Relaxed surfaces of TlYCu2P2 (P-3m1)

Miller indices refer to the conventional cell with roughly a = 4.0 Å, c = 8.6 Å. A slab's termination, or an adsorbate's site, needn't be the most stable one. Unless it was free, the lattice is the bulk crystal's, which may come from another functional.

A (0001) slab (8 Cu, 8 P, 4 Tl and 4 Y atoms), relaxed in r2SCAN:
24
Lattice="3.9349 0 0 0 6.8155 0 0 0 32.8825" pbc="T T F"
Tl 0 6.748 8.029
Cu 0 2.288 10.007
Cu 1.967 5.676 10.075
P 1.967 1.143 10.202
P 0 4.551 10.255
Y 1.967 3.415 12.041
Y 0 0.003 12.073
P 0 2.28 13.8
P 1.967 5.684 13.828
Cu 1.967 1.146 14.083
Cu 0 4.546 14.09
Tl 0 0.005 16.437
Tl 1.967 3.403 16.445
Cu 0 2.262 18.799
Cu 1.967 5.678 18.793
P 1.967 1.128 19.083
P 0 4.539 19.055
Y 1.967 3.405 20.809
Y 0 6.808 20.841
P 1.967 5.672 22.628
P 0 2.265 22.681
Cu 0 4.547 22.807
Cu 1.967 1.12 22.876
Tl 1.967 3.475 24.853

A (01-12) slab (10 Cu, 10 P, 5 Tl and 5 Y atoms), relaxed in r2SCAN:
30
Lattice="3.9349 0 0 0 11.1237 0 0 0 27.1721" pbc="T T F"
P 0 7.604 8.049
Cu 1.967 2.614 8.209
Y 1.967 5.608 8.218
P 0 3.543 8.256
Tl 0 10.865 8.268
Cu 1.967 8.541 8.726
Cu 0 4.65 10.291
P 1.967 9.814 10.652
Y 0 7.644 10.882
Tl 1.967 2.095 11.019
P 1.967 5.543 11.084
Cu 0 10.667 11.433
Cu 1.967 6.749 13.022
P 0 0.696 13.412
Tl 0 4.176 13.586
Y 1.967 9.738 13.586
P 0 7.655 13.76
Cu 1.967 1.603 14.15
Cu 0 8.808 15.739
P 1.967 2.809 16.088
Tl 1.967 6.257 16.153
Y 0 0.708 16.29
P 1.967 9.661 16.52
Cu 0 3.702 16.881
Cu 1.967 10.935 18.446
P 0 4.809 18.916
Tl 0 8.61 18.904
Y 1.967 2.744 18.954
Cu 1.967 5.738 18.963
P 0 0.748 19.123

A (01-11) slab (10 Cu, 10 P, 5 Tl and 5 Y atoms), relaxed in r2SCAN with the first 14 atoms held:
30
Lattice="3.9349 0 0 -1.9675 9.4286 0 0 0 30.9816" pbc="T T F"
P 1.967 4.487 12.002
Y 0 6.562 12.416
P 1.967 8.636 12.83
Cu 0 9.279 13.799
Tl 0 2.463 14.005
Cu 1.967 5.076 14.21
P 0 5.719 15.179
Y 1.967 7.793 15.593
P 1.967 0.439 16.008
Cu 0 1.082 16.977
Tl 1.967 3.695 17.182
Cu 0 6.308 17.387
P 1.967 6.951 18.357
Y 0 9.025 18.771
Tl -0.01 0.227 7.967
Cu 1.966 2.45 8.598
P -0.002 3.423 8.704
Y 1.967 5.362 9.288
P 0 7.398 9.634
Cu 1.968 8.051 10.611
Cu 0 3.865 10.987
Tl 1.966 1.116 11.06
P 0 1.685 19.186
Cu 1.968 2.294 20.212
Tl 0.001 5.063 20.402
Cu 1.968 7.543 20.576
P 0 8.23 21.494
Y 0 0.749 21.918
P 1.968 2.738 22.474
Cu 0 3.541 22.863

A (01-13) slab (10 Cu, 10 P, 5 Tl and 5 Y atoms), relaxed in r2SCAN with the first 12 atoms held:
30
Lattice="3.9349 0 0 -1.9675 13.4834 0 0 0 25.9108" pbc="T T F"
Cu 0 0.182 10.922
Cu 1.967 7.569 11.043
Y 1.967 10.617 10.983
P 0 8.593 11.595
Tl 0 5.168 12.094
P 0 1.742 12.592
Cu 1.967 2.766 13.144
Y 0 13.201 13.205
Cu 0 10.153 13.265
P 1.967 11.176 13.817
Tl 1.967 7.751 14.316
P 1.967 4.326 14.814
Tl 1.968 13.061 7.789
P 1.968 9.996 8.2
Cu 0.001 11.032 8.708
Y 0 8.076 8.797
P 1.968 6.067 9.249
Cu 0.001 5.135 9.252
Tl 1.969 2.462 9.977
P 0 12.66 10.334
Cu 0 5.354 15.423
Y 0 2.281 15.462
Cu 1.967 12.743 15.488
P 1.967 0.277 16.037
Tl 0 10.533 16.446
P -0.001 6.868 17.179
Cu 1.966 7.794 17.16
Cu 1.967 1.866 17.714
Y 1.967 4.82 17.657
P -0.001 2.935 18.165
